Relaxed surfaces of ScBi3Ta12O36 (Pm)

Miller indices refer to the conventional cell with roughly a = 10.7 Å, b = 7.5 Å, c = 8.2 Å, beta = 92.6°. A slab's termination, or an adsorbate's site, needn't be the most stable one. Unless it was free, the lattice is the bulk crystal's, which may come from another functional.

A (10-1) slab (6 Bi, 72 O, 2 Sc and 24 Ta atoms), relaxed in r2SCAN with the first 44 atoms held:
104
Lattice="7.4906 0 0 0 13.1586 0 0 0 27.698" pbc="T T F"
O 3.745 7.549 11.544
Sc 0 10.792 11.583
O 0 3.833 11.746
O 2.256 2.195 11.912
O 5.234 2.195 11.912
Ta 1.801 7.82 11.936
Ta 5.69 7.82 11.936
Ta 1.878 4.124 12.144
Ta 5.613 4.124 12.144
O 0 8.64 12.099
O 3.745 12.896 12.242
Ta 1.899 0.439 12.38
Ta 5.591 0.439 12.38
O 1.476 6.072 12.387
O 6.015 6.072 12.387
O 3.745 4.438 12.586
Bi 3.745 10.551 12.656
O 0 0.859 12.786
O 1.474 11.617 13.218
O 6.017 11.617 13.218
O 2.315 8.668 13.597
O 5.175 8.668 13.597
O 1.429 3.778 14.101
O 6.062 3.778 14.101
O 2.165 0.726 14.375
O 5.326 0.726 14.375
O 3.745 11.574 14.815
Bi 0 1.849 14.935
O 0 7.981 15.057
O 2.293 6.365 15.195
O 5.198 6.365 15.195
Ta 1.808 11.902 15.194
Ta 5.683 11.902 15.194
O 0 12.64 15.41
Ta 1.871 8.266 15.509
Ta 5.62 8.266 15.509
O 3.745 3.973 15.663
Ta 1.908 4.662 15.757
Ta 5.583 4.662 15.757
O 1.474 10.189 15.772
O 6.016 10.189 15.772
Bi 3.745 1.528 16.039
O 3.745 8.565 15.976
O 0 5.101 16.227
O 1.321 8.64 7.601
O 6.169 8.64 7.601
O 2.172 5.628 7.824
O 5.319 5.628 7.824
O 3.745 3.451 7.854
O 0 4.005 8.115
Bi 0 6.993 8.226
O 0 12.917 8.237
O 2.2 11.345 8.278
O 5.291 11.345 8.278
Ta 1.934 3.816 8.438
Ta 5.557 3.816 8.438
O 1.677 1.849 8.479
O 5.814 1.849 8.479
Ta 1.809 -0.001 8.884
Ta 5.682 -0.001 8.884
O 3.745 8.971 8.932
O 3.745 0.194 9.037
Ta 1.87 9.646 9.025
Ta 5.62 9.646 9.025
Bi 3.745 6.637 9.099
O 0 10.177 9.603
O 1.508 7.648 9.96
O 5.982 7.648 9.96
O 2.231 4.309 10.196
O 5.26 4.309 10.196
O 1.363 12.766 10.69
O 6.128 12.766 10.69
O 2.066 9.926 11.097
O 5.424 9.926 11.097
O 1.584 2.565 16.566
O 5.907 2.565 16.566
O 2.298 12.655 16.955
O 5.193 12.655 16.955
O 1.472 8.053 17.423
O 6.019 8.053 17.423
O 2.144 4.83 17.735
O 5.347 4.83 17.735
O 3.745 2.383 18.118
Sc 0 5.61 18.491
Ta 1.844 2.781 18.667
Ta 5.647 2.781 18.667
O 0 3.541 18.772
O 0 12.13 18.844
Ta 1.935 12.303 18.78
Ta 5.556 12.303 18.78
O 2.104 10.448 19.1
O 5.387 10.448 19.1
Ta 1.782 8.456 19.192
Ta 5.709 8.456 19.192
O 1.564 1.041 19.283
O 5.927 1.041 19.283
Bi 3.745 5.383 19.443
O 3.745 12.591 19.422
O 3.745 8.215 19.538
O 1.418 6.64 19.636
O 6.072 6.64 19.636
O 0 8.91 19.819
O 2.42 3.745 20.102
O 5.071 3.745 20.102

A (10-1) slab (6 Bi, 72 O, 2 Sc and 24 Ta atoms), relaxed in r2SCAN with the first 44 atoms held:
104
Lattice="7.4906 0 0 0 13.1586 0 0 0 27.6572" pbc="T T F"
O 3.745 3.297 11.497
Bi 0 6.73 11.616
O 0 12.862 11.739
Ta 1.808 3.624 11.876
Ta 5.683 3.624 11.876
O 2.293 11.246 11.877
O 5.198 11.246 11.877
O 0 4.363 12.091
Ta 1.871 13.147 12.191
Ta 5.62 13.147 12.191
O 3.745 8.854 12.345
Ta 1.908 9.543 12.439
Ta 5.583 9.543 12.439
O 1.474 1.911 12.454
O 6.016 1.911 12.454
O 3.745 0.287 12.658
Bi 3.745 6.409 12.72
O 0 9.982 12.908
O 1.567 7.557 13.279
O 5.924 7.557 13.279
O 2.31 4.515 13.557
O 5.18 4.515 13.557
O 1.374 12.667 14.101
O 6.116 12.667 14.101
O 2.07 9.856 14.439
O 5.421 9.856 14.439
O 3.745 7.549 14.877
Sc 0 10.792 14.915
O 0 3.833 15.079
O 2.256 2.195 15.245
O 5.234 2.195 15.245
Ta 1.801 7.82 15.268
Ta 5.69 7.82 15.268
O 0 8.64 15.432
Ta 1.878 4.124 15.477
Ta 5.613 4.124 15.477
O 3.745 12.896 15.574
Ta 1.899 0.439 15.713
Ta 5.591 0.439 15.713
O 1.476 6.072 15.72
O 6.015 6.072 15.72
O 3.745 4.438 15.919
Bi 3.745 10.551 15.988
O 0 0.859 16.119
O 1.304 4.328 7.595
O 6.186 4.328 7.595
O 1.47 1.356 7.844
O 6.02 1.356 7.844
O 3.745 12.899 7.914
O 2.123 7.148 8.22
O 5.368 7.148 8.22
Sc 0 2.805 8.258
O 2.028 10.775 8.344
O 5.463 10.775 8.344
O 0 8.853 8.371
Ta 1.885 12.826 8.532
Ta 5.606 12.826 8.532
O 0 12.421 8.622
O 3.745 4.718 8.887
Ta 1.859 5.424 8.921
Ta 5.632 5.424 8.921
Ta 1.86 9.001 8.895
Ta 5.631 9.001 8.895
Bi 3.745 2.54 9.3
O 3.745 8.913 9.316
O 0 5.829 9.503
O 1.564 3.329 9.926
O 5.927 3.329 9.926
O 2.278 0.264 10.254
O 5.213 0.264 10.254
O 1.381 8.744 10.736
O 6.11 8.744 10.736
O 2.146 5.66 11.035
O 5.345 5.66 11.035
O 1.5 11.543 16.518
O 5.99 11.543 16.518
O 2.29 8.509 17.028
O 5.201 8.509 17.028
O 1.52 3.966 17.429
O 5.971 3.966 17.429
O 2.214 0.635 17.674
O 5.277 0.635 17.674
O 3.745 11.372 18.085
Bi 0 1.663 18.545
Ta 1.849 11.824 18.616
Ta 5.642 11.824 18.616
O 0 12.536 18.775
O 0 8.029 18.894
Ta 1.933 8.246 18.864
Ta 5.558 8.246 18.864
Ta 1.818 4.445 19.193
Ta 5.673 4.445 19.193
O 2.116 6.402 19.257
O 5.374 6.402 19.257
O 1.548 10.114 19.328
O 5.942 10.114 19.328
Bi 3.745 1.282 19.423
O 3.745 4.226 19.484
O 3.745 8.543 19.487
O 0 4.821 19.744
O 1.583 2.653 19.839
O 5.907 2.653 19.839
O 2.41 12.813 20.05
O 5.081 12.813 20.05

A (20-1) slab (9 Bi, 108 O, 3 Sc and 36 Ta atoms), relaxed in r2SCAN with the first 60 atoms held:
156
Lattice="7.4906 0 0 0 19.2266 0 0 0 28.4106" pbc="T T F"
O 0 11.001 11.795
O 0 1.512 11.857
O 1.374 5.752 12.002
O 6.116 5.752 12.002
Sc 0 3.71 12.117
O 1.429 15.485 12.054
O 6.062 15.485 12.054
Bi 0 13.387 12.169
Bi 3.745 3.113 13.041
Bi 3.745 12.703 13.094
O 2.31 10.637 13.223
O 5.18 10.637 13.223
O 2.315 1.021 13.273
O 5.175 1.021 13.273
O 3.745 5.457 13.464
O 3.745 15.127 13.587
Ta 1.899 6.067 13.836
Ta 5.591 6.067 13.836
O 1.474 3.919 13.937
O 6.017 3.919 13.937
Ta 1.908 15.741 13.913
Ta 5.583 15.741 13.913
O 2.256 7.876 14.004
O 5.234 7.876 14.004
O 1.567 13.587 14.015
O 5.924 13.587 14.015
O 2.293 17.533 13.976
O 5.198 17.533 13.976
O 0 6.321 14.362
O 0 9.471 14.415
O 0 19.097 14.405
O 0 15.991 14.506
Ta 1.878 9.606 14.889
Ta 5.613 9.606 14.889
Ta 1.871 19.208 14.927
Ta 5.62 19.208 14.927
O 3.745 3.326 15.42
O 3.745 9.748 15.413
O 3.745 0.101 15.469
O 3.745 13.028 15.511
O 1.474 1.695 15.839
O 6.016 1.695 15.839
O 2.165 5.646 15.806
O 5.326 5.646 15.806
O 1.476 11.35 15.791
O 6.015 11.35 15.791
Ta 1.808 3.502 15.89
Ta 5.683 3.502 15.89
O 2.07 15.343 15.898
O 5.421 15.343 15.898
Ta 1.801 13.146 15.972
Ta 5.69 13.146 15.972
O 0 4.121 16.347
O 0 13.859 16.409
O 1.429 8.605 16.605
O 6.062 8.605 16.605
O 1.374 18.098 16.553
O 6.116 18.098 16.553
Bi 0 6.506 16.72
Sc 0 16.057 16.669
O 1.369 12.526 7.6
O 6.122 12.526 7.6
O 1.338 2.913 7.653
O 6.153 2.913 7.653
Bi 0 1.273 7.815
Sc 0 11.201 8.058
Bi 3.745 0.023 8.649
Bi 3.745 9.586 8.58
O 2.294 8.093 8.797
O 5.196 8.093 8.797
O 2.293 17.748 8.823
O 5.198 17.748 8.823
O 3.745 12.431 8.995
O 3.745 2.885 9.128
O 2.207 5.251 9.277
O 5.283 5.251 9.277
Ta 1.962 13.034 9.293
Ta 5.529 13.034 9.293
O 2.213 14.866 9.327
O 5.278 14.866 9.327
Ta 1.915 3.431 9.359
Ta 5.575 3.431 9.359
O 1.456 1.214 9.52
O 6.035 1.214 9.52
O 1.466 10.795 9.466
O 6.025 10.795 9.466
O 0 6.824 9.861
O 0 13.143 9.869
O 0 16.419 9.884
O 0 3.673 10.067
Ta 1.89 6.929 10.23
Ta 5.601 6.929 10.23
Ta 1.892 16.571 10.25
Ta 5.599 16.571 10.25
O 3.745 10.112 10.74
O 3.745 0.564 10.816
O 3.745 6.934 10.873
O 3.745 16.595 10.877
Ta 1.794 10.356 11.342
Ta 5.697 10.356 11.342
O 2.198 12.553 11.317
O 5.292 12.553 11.317
Ta 1.775 0.78 11.415
Ta 5.716 0.78 11.415
O 2.117 2.977 11.378
O 5.374 2.977 11.378
O 1.481 8.568 11.374
O 6.009 8.568 11.374
O 1.452 18.225 11.373
O 6.038 18.225 11.373
Bi 3.745 6.022 17.402
Bi 3.745 15.662 17.387
O 2.253 3.768 17.838
O 5.238 3.768 17.838
O 2.239 13.345 17.917
O 5.252 13.345 17.917
O 3.745 8.195 18.041
O 3.745 17.792 17.951
O 1.415 16.084 18.433
O 6.076 16.084 18.433
Ta 1.858 18.509 18.436
Ta 5.632 18.509 18.436
Ta 1.88 8.875 18.537
Ta 5.611 8.875 18.537
O 1.668 6.499 18.636
O 5.823 6.499 18.636
O 2.184 1.065 18.675
O 5.307 1.065 18.675
O 0 8.757 18.811
O 2.147 10.666 18.758
O 5.344 10.666 18.758
O 0 18.56 18.79
Ta 1.928 2.903 19.443
Ta 5.562 2.903 19.443
Ta 1.925 12.498 19.532
Ta 5.566 12.498 19.532
O 0 2.522 19.56
O 0 12.109 19.654
O 3.745 2.686 20.104
O 3.745 12.275 20.185
O 3.745 15.701 20.24
O 2.145 17.854 20.247
O 5.346 17.854 20.247
Ta 1.77 15.973 20.251
Ta 5.721 15.973 20.251
O 2.128 8.309 20.384
O 5.363 8.309 20.384
O 1.698 4.449 20.514
O 5.793 4.449 20.514
Ta 1.828 6.413 20.505
Ta 5.663 6.413 20.505
O 1.668 14.042 20.598
O 5.822 14.042 20.598
O 3.745 6.208 20.925
O 0 16.188 21.01
O 0 6.559 21.186

A (101) slab (6 Bi, 72 O, 2 Sc and 24 Ta atoms), relaxed in r2SCAN with the first 42 atoms held:
104
Lattice="7.4906 0 0 0 13.7282 0 0 0 27.2337" pbc="T T F"
O 1.474 9.099 11.393
O 6.017 9.099 11.393
Ta 1.808 11.084 11.606
Ta 5.683 11.084 11.606
O 3.745 1.474 11.818
Sc 0 7.31 11.788
O 3.745 10.635 11.83
Ta 1.878 0.968 12.013
Ta 5.613 0.968 12.013
O 0 5.165 12.076
O 0 0.51 12.196
Bi 3.745 8.29 12.287
Ta 1.908 4.601 12.386
Ta 5.583 4.601 12.386
O 2.07 6.616 12.577
O 5.421 6.616 12.577
O 1.429 2.778 12.832
O 6.062 2.778 12.832
O 3.745 4.34 13.03
O 1.474 11.219 13.409
O 6.016 11.219 13.409
O 2.256 0.265 13.825
O 5.234 0.265 13.825
O 0 7.277 14.001
O 2.315 8.736 14.344
O 5.175 8.736 14.344
O 1.567 4.924 14.518
O 5.924 4.924 14.518
Ta 1.801 6.916 14.755
Ta 5.69 6.916 14.755
Bi 0 3.108 14.907
O 3.745 6.47 14.92
O 3.745 11.015 15.033
Ta 1.871 10.489 15.207
Ta 5.62 10.489 15.207
O 0 0.782 15.335
O 0 9.981 15.372
Bi 3.745 4.099 15.492
Ta 1.899 0.285 15.641
Ta 5.591 0.285 15.641
O 2.165 2.288 15.857
O 5.326 2.288 15.857
O 0 1.716 7.7
O 2.04 7.431 7.925
O 5.451 7.431 7.925
O 1.944 3.636 8.122
O 5.546 3.636 8.122
O 3.745 1.37 8.174
O 0 5.447 8.282
Ta 1.795 1.793 8.427
Ta 5.695 1.793 8.427
O 1.637 13.418 8.369
O 5.854 13.418 8.369
O 3.745 5.564 8.459
Bi 0 12.018 8.575
Ta 1.865 5.539 8.81
Ta 5.625 5.539 8.81
O 0 9.186 8.896
Bi 3.745 12.52 9.19
Ta 1.827 8.636 9.329
Ta 5.664 8.636 9.329
O 2.209 10.689 9.454
O 5.282 10.689 9.454
O 3.745 8.405 9.959
O 1.548 1.775 10.23
O 5.942 1.775 10.23
O 1.292 6.949 10.166
O 6.198 6.949 10.166
O 2.2 4.64 10.559
O 5.291 4.64 10.559
O 0 11.552 10.865
O 2.336 12.924 11.157
O 5.155 12.924 11.157
O 1.34 12.217 16.093
O 6.15 12.217 16.093
O 3.745 13.585 16.338
O 1.556 6.919 16.623
O 5.935 6.919 16.623
O 2.189 9.76 17.015
O 5.302 9.76 17.015
O 0 2.891 17.335
O 2.276 4.45 17.503
O 5.215 4.45 17.503
O 1.536 0.556 17.774
O 5.955 0.556 17.774
Sc 0 12.682 17.932
Ta 1.792 2.641 18.12
Ta 5.698 2.641 18.12
O 3.745 1.981 18.279
Ta 1.851 6.242 18.378
Ta 5.64 6.242 18.378
Bi 3.745 13.546 18.516
O 0 5.797 18.834
O 3.745 6.127 18.831
Ta 1.916 9.913 18.821
Ta 5.575 9.913 18.821
O 1.627 11.815 18.852
O 5.864 11.815 18.852
O 0 9.806 19.149
O 1.853 7.939 19.165
O 5.638 7.939 19.165
O 3.745 10.056 19.502
O 1.497 2.862 19.811
O 5.994 2.862 19.811
